Relaxed structures: Pnma YF3(101) on I41/a CaMoO4(112)

1 cell of YF3(101) on 1 of CaMoO4(112), with [010] along [11-1]; the film is strained by −1.3% and −4.4% in the plane and +2.8% along its normal. The learned potential PET-MAD placed the film on the substrate, for up to three pairs of terminations. DFT then relaxed up to 6 Å on each side of the interface, with the rest of the substrate held and the rest of the film rigid, and the same atoms of each slab alone.

The interface (12 Ca, 72 F, 12 Mo, 48 O and 24 Y atoms), relaxed in r2SCAN+rVV10:
168
Lattice="6.7466 0 0 0 7.3669 0 0 0 56" pbc="T T F"
O 0.285 5.673 7.228
O 3.98 5.946 8.106
O 1.812 0.419 8.317
O 4.414 1.514 8.513
Mo 3.428 0.049 8.892
Mo 0.093 5.457 8.892
Ca 3.581 3.761 9.045
Ca 6.725 1.691 9.085
O 5.882 3.93 9.071
O 1.693 5.052 9.596
O 6.147 6.93 9.694
O 2.087 2.25 10.272
O 3.428 7.096 10.664
O 6.048 2.196 11.244
O 3.881 4.05 11.338
O 6.459 5.115 11.771
Mo 2.087 1.847 12.008
Mo 5.467 3.674 12.044
Ca 2.083 5.545 11.988
Ca 5.431 7.329 12.005
O 1.089 0.394 12.236
O 3.683 1.529 12.719
O 1.447 3.289 12.825
O 4.102 5.852 13.369
O 5.434 3.356 13.782
O 1.346 5.91 14.316
O 5.854 0.327 14.426
O 1.703 1.457 14.864
Mo 0.714 0 15.119
Ca 4.087 1.842 15.119
Ca 0.714 3.683 15.119
Mo 4.087 5.525 15.119
O 3.097 4.068 15.373
O 5.693 5.198 15.811
O 3.455 6.983 15.921
O 6.113 2.169 16.455
O 0.698 7.04 16.868
O 3.357 2.226 17.402
O 1.118 4.011 17.512
O 3.714 5.141 17.95
Ca 2.724 0 18.205
Mo 6.098 1.842 18.205
Mo 2.724 3.683 18.205
Ca 6.098 5.525 18.205
O 5.108 0.384 18.459
O 0.958 1.515 18.897
O 5.465 3.299 19.007
O 1.377 5.852 19.541
O 2.709 3.356 19.954
O 5.375 5.924 20.495
O 3.152 0.338 20.618
O 5.718 1.472 21.045
Mo 4.751 0.009 21.314
Ca 1.37 1.858 21.281
Ca 4.718 3.701 21.27
Mo 1.324 5.545 21.29
O 0.343 4.069 21.528
O 2.939 5.214 21.951
O 0.72 7.035 22.046
O 3.412 2.205 22.625
O 4.752 7.03 23.065
O 0.639 2.232 23.55
O 5.107 4.164 23.693
O 0.963 5.222 23.919
Mo 0.002 3.756 24.244
Ca 3.256 5.496 24.309
Ca 0.095 0.115 24.416
Mo 3.426 1.796 24.358
O 2.448 0.327 24.577
O 5.039 1.542 24.992
O 2.776 3.219 25.224
O 0.014 3.675 25.975
F 2.138 5.424 26.301
F 6.729 7.255 26.826
F 2.007 1.385 26.997
F 4.088 7.037 27.085
Y 1.917 3.447 27.449
F 4.175 2.763 27.814
Y 2.013 6.826 27.976
F 6.668 2.687 28.223
Y 5.358 0.87 28.388
F 0.569 5.095 28.365
F 3.276 4.968 28.49
Y 5.328 4.258 29.105
F 0.663 0.611 29.33
F 3.275 0.751 29.318
F 5.306 6.423 29.643
F 1.998 3.004 29.885
F 5.277 2.313 30.313
F 2.014 6.231 30.514
F 4.1 4.595 30.947
F 6.618 4.628 30.9
Y 1.973 0.981 31.191
Y 1.975 4.385 31.707
F 4.067 0.345 31.76
F 6.615 0.349 31.753
F 0.685 2.607 32.142
F 3.228 2.597 32.179
Y 5.344 5.95 32.239
Y 5.34 1.983 32.694
F 0.702 5.703 33.022
F 3.23 5.705 33.022
F 5.341 4.085 33.421
F 1.965 0.599 33.593
F 5.342 7.359 34.023
F 1.964 3.873 34.197
F 4.075 2.255 34.594
F 6.603 2.251 34.596
Y 1.967 5.976 34.919
Y 1.966 2.028 35.395
F 4.07 5.374 35.445
F 6.609 5.374 35.444
F 0.697 0.249 35.859
F 3.236 0.249 35.858
Y 5.34 3.595 35.908
Y 5.34 7.014 36.382
F 0.702 3.367 36.709
F 3.23 3.369 36.709
F 5.341 1.75 37.109
F 1.965 5.631 37.28
F 5.342 5.023 37.711
F 1.964 1.538 37.885
F 4.075 7.287 38.281
F 6.603 7.283 38.283
Y 1.967 3.641 38.607
F 4.07 3.039 39.132
F 6.609 3.039 39.131
Y 1.966 7.059 39.082
F 0.697 5.28 39.547
F 3.236 5.28 39.545
Y 5.34 1.259 39.595
Y 5.34 4.679 40.069
F 0.702 1.032 40.397
F 3.23 1.034 40.397
F 5.341 6.781 40.796
F 1.965 3.296 40.967
F 5.342 2.688 41.398
F 1.964 6.569 41.572
F 6.603 4.947 41.97
F 4.075 4.951 41.969
Y 1.967 1.305 42.294
F 4.07 0.704 42.82
F 6.609 0.704 42.818
Y 1.966 4.724 42.769
Y 5.34 6.283 43.246
F 0.704 2.94 43.27
F 3.232 2.941 43.267
Y 5.34 2.356 43.852
F 0.711 6.079 44.067
F 3.222 6.081 44.066
F 5.341 4.451 44.402
F 1.968 0.968 44.774
F 5.342 0.297 45.086
F 1.967 4.224 45.313
F 4.1 2.593 45.777
F 6.582 2.593 45.776
Y 1.966 6.363 45.911
F 3.994 5.605 46.534
F 6.685 5.605 46.534
Y 1.966 2.447 46.627
F 0.752 0.516 47.16
F 3.184 0.518 47.157
Y 5.34 3.837 47.344
Y 5.34 7.3 47.322
F 0.661 3.5 48.015
F 3.274 3.5 48.016
F 5.343 1.822 48.307
F 5.34 5.665 48.727

The strained slab of Pnma YF3(101) alone (72 F and 24 Y atoms), relaxed in r2SCAN+rVV10:
96
Lattice="6.7466 0 0 0 7.3669 0 0 0 35.84" pbc="T T F"
F 1.965 5.019 6.723
F 1.964 1.476 7.139
F 4.026 7.169 7.423
F 6.651 7.167 7.424
Y 1.965 3.371 8.098
Y 1.965 6.833 8.093
F 4.12 2.776 8.276
F 6.557 2.777 8.276
Y 5.338 0.856 8.8
F 0.618 5.058 8.894
F 3.314 5.058 8.892
Y 5.339 4.303 9.52
F 0.723 0.711 9.654
F 3.209 0.711 9.655
F 5.339 6.444 10.105
F 1.966 3.012 10.327
F 5.339 2.33 10.651
F 1.965 6.214 11.02
F 4.084 4.593 11.36
F 6.593 4.593 11.36
Y 1.965 0.94 11.572
F 4.076 0.354 12.152
F 6.601 0.353 12.151
Y 1.965 4.379 12.175
F 0.693 2.582 12.573
F 3.238 2.583 12.573
Y 5.339 5.955 12.657
Y 5.339 1.989 13.124
F 0.701 5.709 13.452
F 3.229 5.711 13.452
F 5.34 4.092 13.851
F 1.964 0.606 14.022
F 5.341 7.365 14.453
F 1.964 3.879 14.627
F 4.074 2.261 15.024
F 6.602 2.258 15.025
Y 1.966 5.982 15.349
Y 1.965 2.034 15.824
F 4.069 5.381 15.875
F 6.609 5.381 15.874
F 0.696 0.255 16.289
F 3.235 0.255 16.288
Y 5.339 3.601 16.338
Y 5.339 7.021 16.811
F 0.701 3.374 17.139
F 3.229 3.376 17.139
F 5.34 1.756 17.539
F 1.964 5.637 17.71
F 5.341 5.03 18.14
F 1.964 1.544 18.314
F 4.074 7.293 18.711
F 6.602 7.289 18.713
Y 1.966 3.647 19.037
Y 1.965 7.066 19.512
F 4.069 3.045 19.562
F 6.609 3.045 19.561
Y 5.339 1.266 20.025
F 0.696 5.287 19.977
F 3.235 5.287 19.975
Y 5.339 4.685 20.499
F 0.701 1.038 20.826
F 3.229 1.04 20.826
F 5.34 6.788 21.226
F 1.964 3.302 21.397
F 5.341 2.694 21.828
F 1.964 6.575 22.002
F 4.074 4.958 22.398
F 6.602 4.954 22.4
Y 1.966 1.312 22.724
F 4.069 0.71 23.249
F 6.609 0.71 23.248
Y 1.965 4.73 23.199
F 0.703 2.946 23.7
F 3.231 2.947 23.697
Y 5.339 6.29 23.676
Y 5.339 2.362 24.281
F 0.71 6.086 24.497
F 3.221 6.087 24.496
F 5.34 4.457 24.832
F 1.967 0.974 25.204
F 5.341 0.303 25.516
F 1.966 4.231 25.742
F 4.099 2.599 26.206
F 6.581 2.599 26.206
Y 1.966 6.369 26.341
F 3.993 5.611 26.964
F 6.684 5.611 26.964
Y 1.965 2.453 27.056
F 0.751 0.522 27.59
F 3.183 0.524 27.587
Y 5.339 3.844 27.774
Y 5.339 7.306 27.752
F 0.66 3.507 28.445
F 3.273 3.506 28.446
F 5.342 1.828 28.736
F 5.34 5.671 29.157
